Relaxed crystal structures

Bi12GaO20 (I23), relaxed in r2SCAN+rVV10:
{"group": "I23", "cell": {"a": 10.051}, "sites": [["Bi", "24f", 0.0098, 0.1734, 0.3169], ["Ga", "2a", 0, 0, 0], ["O", "8c", 0.1899, 0.1899, 0.1899], ["O", "8c", 0.3931, 0.3931, 0.3931], ["O", "24f", 0.0152, 0.366, 0.7532]]}

Sr7PbBi2O2 (I4/mmm), no spin, relaxed in r2SCAN+rVV10:
{"group": "I4/mmm", "cell": {"a": 5.064, "c": 27.621}, "sites": [["Sr", "2a", 0, 0, 0], ["Sr", "4e", 0, 0, 0.1974], ["Sr", "8g", 0, 0.5, 0.0935], ["Pb", "2b", 0, 0, 0.5], ["Bi", "4e", 0, 0, 0.3199], ["O", "4e", 0, 0, 0.0946]]}

Sm2BiO2 (I4/mmm), relaxed in r2SCAN+rVV10:
{"group": "I4/mmm", "cell": {"a": 3.934, "c": 13.675}, "sites": [["Sm", "4e", 0, 0, 0.3345], ["Bi", "2a", 0, 0, 0], ["O", "4d", 0, 0.5, 0.25]]}
